Relaxed point defects in Bi2O2S (Pnnm)

Each is one defect in a periodic cell, named by the atoms that it adds and removes. Nearby atoms may have rearranged, and its site needn't be the most stable one. Unless it was free, the lattice is the bulk crystal's, which may come from another functional.

Sn in place of one Bi atom (Bi31O32S16Sn, charge -1), loosely relaxed in r2SCAN:
80
Lattice="-7.8404 0 7.6979 -7.8404 0 -7.6979 0 -11.9647 0" pbc="T T T"
Bi -9.382 -10.247 -5.767
O -7.549 -8.997 -5.786
O -8.128 -3.017 -5.788
Bi -6.301 -1.777 -5.783
S -5.771 -5.943 -5.661
S -7.826 -11.941 -3.854
O -9.503 -8.951 -3.853
O -5.586 -8.962 -3.859
Bi -7.413 -7.714 -3.862
Bi -8.268 -4.253 -3.853
Bi -4.349 -4.3 -3.862
Bi -11.363 -7.715 -3.805
O -10.072 -2.972 -3.847
O -6.178 -3.006 -3.837
S -3.909 -0.004 -3.836
Bi -13.339 -10.247 -1.904
Bi -9.367 -10.237 -1.934
Bi -5.462 -10.238 -1.929
O -11.475 -8.997 -1.918
O -7.542 -8.969 -1.928
O -3.626 -8.982 -1.922
S -9.793 -5.99 -1.93
S -5.899 -5.978 -1.923
S -2.067 -5.852 -1.948
O -12.045 -2.977 -1.928
O -8.135 -2.967 -1.923
O -4.225 -2.932 -1.893
Bi -2.349 -1.753 -1.909
Bi -10.22 -1.721 -1.931
Bi -6.275 -1.732 -1.93
S -15.657 -11.955 -0.003
S -7.814 -11.896 -0.001
S -3.903 -11.917 -0.003
O -13.444 -8.972 -0.001
O -9.512 -8.952 -0.004
O -1.668 -8.979 -0.001
O -5.581 -8.942 -0.003
Sn -15.319 -7.782 0.007
Bi -11.391 -7.736 0.011
Bi -7.433 -7.697 0.007
Bi -3.502 -7.724 0.01
Bi -0.454 -4.406 -0.009
Bi -12.142 -4.265 -0.009
Bi -8.235 -4.228 -0.006
Bi -4.312 -4.237 -0.008
O -13.997 -3.044 0.002
O -10.092 -2.993 0.001
O -6.195 -2.987 -0.001
O -2.242 -3.039 0.003
S -11.765 -0.004 -0.001
Bi -13.342 -10.245 1.892
Bi -9.369 -10.232 1.919
Bi -5.461 -10.233 1.915
O -11.476 -8.998 1.924
O -7.543 -8.968 1.934
O -3.625 -8.981 1.928
S -9.807 -5.977 1.93
S -5.912 -5.963 1.92
S -2.067 -5.849 1.942
O -12.046 -2.975 1.921
O -8.135 -2.964 1.916
O -4.226 -2.927 1.885
Bi -10.221 -1.719 1.946
Bi -6.275 -1.733 1.943
Bi -2.351 -1.749 1.925
S -7.826 -11.938 3.849
O -9.503 -8.951 3.85
Bi -11.365 -7.719 3.828
Bi -8.266 -4.252 3.831
Bi -4.354 -4.298 3.836
O -10.072 -2.971 3.848
O -6.18 -3.003 3.839
S -3.912 -0.005 3.83
O -5.585 -8.961 3.856
Bi -7.412 -7.714 3.88
S -5.759 -5.948 5.655
Bi -9.384 -10.248 5.756
O -7.549 -8.998 5.79
O -8.127 -3.015 5.78
Bi -6.298 -1.778 5.799

Sn in place of one Bi atom (Bi31O32S16Sn, charge +1), loosely relaxed in r2SCAN:
80
Lattice="-7.8404 0 7.6979 -7.8404 0 -7.6979 0 -11.9647 0" pbc="T T T"
S -6.3 -6.154 -6.011
O -7.436 -9.017 -5.857
Bi -9.267 -10.208 -5.789
O -8.171 -2.981 -5.775
Bi -6.318 -1.756 -5.774
S -7.903 -11.931 -3.911
O -9.453 -8.948 -3.892
Bi -11.277 -7.72 -3.863
O -6.213 -3 -3.853
O -5.528 -8.943 -3.841
Bi -7.338 -7.697 -3.83
Bi -8.271 -4.232 -3.839
Bi -4.264 -4.217 -3.763
O -10.146 -2.983 -3.849
S -3.931 -0.008 -3.845
Bi -13.204 -10.282 -1.968
S -6.003 -5.942 -1.989
S -2.24 -5.757 -1.958
Bi -9.307 -10.251 -1.942
Bi -5.39 -10.213 -1.892
O -11.407 -9.004 -1.944
O -7.504 -9 -1.905
O -3.553 -8.967 -1.866
S -9.934 -5.917 -1.927
O -12.089 -2.987 -1.905
O -8.17 -2.966 -1.931
O -4.251 -2.939 -1.939
Bi -10.258 -1.713 -1.912
Bi -6.32 -1.719 -1.922
Bi -2.338 -1.689 -1.893
O -13.324 -9.036 -0.002
O -9.475 -8.96 -0.004
O -5.544 -8.907 -0.005
O -1.413 -8.607 0.002
Sn -15.046 -7.906 0.004
Bi -11.293 -7.739 0.004
Bi -7.398 -7.718 0.004
Bi -3.419 -7.614 0.003
Bi -0.421 -4.295 -0.011
Bi -12.125 -4.229 -0.007
Bi -8.256 -4.233 -0.01
Bi -4.284 -4.202 -0.008
O -14.057 -3.045 0.004
O -10.141 -3.018 0.002
O -6.206 -2.959 0
O -2.325 -2.966 0.001
S -11.8 -0.059 -0.002
S -0.112 -0.104 -0.007
S -7.881 -0.004 -0.003
S -3.966 -0.007 -0.004
Bi -9.307 -10.249 1.927
Bi -5.388 -10.21 1.879
O -11.405 -9.005 1.944
O -7.504 -8.997 1.907
O -3.553 -8.964 1.867
S -9.939 -5.911 1.926
O -12.089 -2.987 1.901
O -8.168 -2.967 1.924
O -4.252 -2.936 1.932
Bi -10.26 -1.71 1.927
Bi -6.32 -1.72 1.936
Bi -2.337 -1.686 1.909
Bi -13.203 -10.285 1.958
S -6.009 -5.938 1.992
S -2.238 -5.755 1.958
Bi -4.267 -4.219 3.747
S -3.928 -11.959 3.838
O -5.531 -8.945 3.834
Bi -7.34 -7.698 3.839
Bi -8.267 -4.232 3.82
S -7.901 -11.93 3.906
O -9.451 -8.952 3.883
Bi -11.276 -7.723 3.874
O -10.143 -2.987 3.851
O -6.21 -2.996 3.855
Bi -9.262 -10.209 5.78
O -8.168 -2.982 5.77
Bi -6.32 -1.758 5.796
O -7.436 -9.011 5.859
S -6.297 -6.154 6.021

Sn in place of one Bi atom (Bi31O32S16Sn, atomic moments summing to 0.7 μB), loosely relaxed in r2SCAN:
80
Lattice="-7.8404 0 7.6979 -7.8404 0 -7.6979 0 -11.9647 0" pbc="T T T"
Bi -9.338 -10.22 -5.79
O -7.504 -8.976 -5.825
S -5.949 -6.043 -5.815
O -8.154 -3.005 -5.778
Bi -6.323 -1.759 -5.78
S -7.852 -11.948 -3.867
O -5.563 -8.958 -3.851
O -9.479 -8.95 -3.871
Bi -7.37 -7.697 -3.858
Bi -11.316 -7.72 -3.833
Bi -8.273 -4.255 -3.844
Bi -4.323 -4.253 -3.827
O -10.119 -3.001 -3.845
O -6.194 -3.009 -3.846
S -3.92 0 -3.849
Bi -13.273 -10.26 -1.941
Bi -9.336 -10.238 -1.939
Bi -5.441 -10.228 -1.914
O -11.444 -9.004 -1.927
O -7.522 -8.977 -1.923
O -3.596 -8.984 -1.906
S -9.856 -5.956 -1.93
S -5.932 -5.967 -1.949
S -2.103 -5.858 -1.945
O -12.072 -2.981 -1.921
O -8.152 -2.97 -1.93
O -4.233 -2.965 -1.932
Bi -10.241 -1.726 -1.924
Bi -6.308 -1.73 -1.928
Bi -2.356 -1.739 -1.907
S -7.825 -11.924 -0.002
S -3.905 -11.939 -0.001
O -13.395 -8.991 -0.002
O -9.491 -8.959 -0.003
O -5.567 -8.935 -0.003
O -1.574 -8.865 -0.001
Sn -15.162 -7.836 0.005
Bi -11.338 -7.727 0.008
Bi -7.415 -7.706 0.005
Bi -3.461 -7.684 0.006
Bi -12.162 -4.262 -0.011
Bi -0.446 -4.343 -0.013
Bi -8.262 -4.238 -0.009
Bi -4.324 -4.244 -0.01
O -14.031 -3.04 0.003
O -10.116 -3.001 0.002
O -6.19 -2.984 0
O -2.28 -3.014 0.002
S -11.772 -0.016 -0.002
S -0.03 -0.039 -0.006
Bi -13.274 -10.264 1.926
Bi -9.333 -10.24 1.922
Bi -5.439 -10.226 1.9
O -11.443 -9.004 1.93
O -7.522 -8.976 1.927
O -3.596 -8.979 1.91
S -9.858 -5.953 1.928
S -5.939 -5.958 1.948
S -2.105 -5.859 1.947
O -12.074 -2.983 1.916
O -8.152 -2.97 1.923
O -4.232 -2.964 1.926
Bi -10.245 -1.724 1.94
Bi -6.31 -1.729 1.943
Bi -2.353 -1.735 1.922
S -3.92 -11.96 3.845
O -5.566 -8.958 3.846
Bi -8.27 -4.255 3.828
Bi -4.325 -4.253 3.811
O -10.118 -3.003 3.847
O -6.194 -3.005 3.848
S -7.849 -11.95 3.863
O -9.477 -8.952 3.864
Bi -11.318 -7.726 3.851
Bi -7.372 -7.697 3.873
Bi -9.338 -10.218 5.777
O -7.504 -8.973 5.828
S -5.959 -6.034 5.822
O -8.154 -3.003 5.773
Bi -6.322 -1.763 5.799
